Relaxed surfaces of TiMoSb (I4/mmm)

Miller indices refer to the conventional cell with roughly a = 4.2 Å, c = 12.9 Å. A slab's termination, or an adsorbate's site, needn't be the most stable one. Unless it was free, the lattice is the bulk crystal's, which may come from another functional.

A (001) slab (4 Mo, 4 Sb and 4 Ti atoms), relaxed in r2SCAN:
12
Lattice="4.1951 0 0 0 4.1951 0 0 0 25.0785" pbc="T T F"
Sb 2.098 2.098 7.295
Mo 0 0 7.717
Ti 2.098 0 9.31
Ti 0 2.098 9.31
Mo 0 0 10.995
Sb 2.098 2.098 11.272
Sb 0 0 13.807
Mo 2.098 2.098 14.084
Ti 2.098 0 15.768
Ti 0 2.098 15.768
Mo 2.098 2.098 17.361
Sb 0 0 17.783
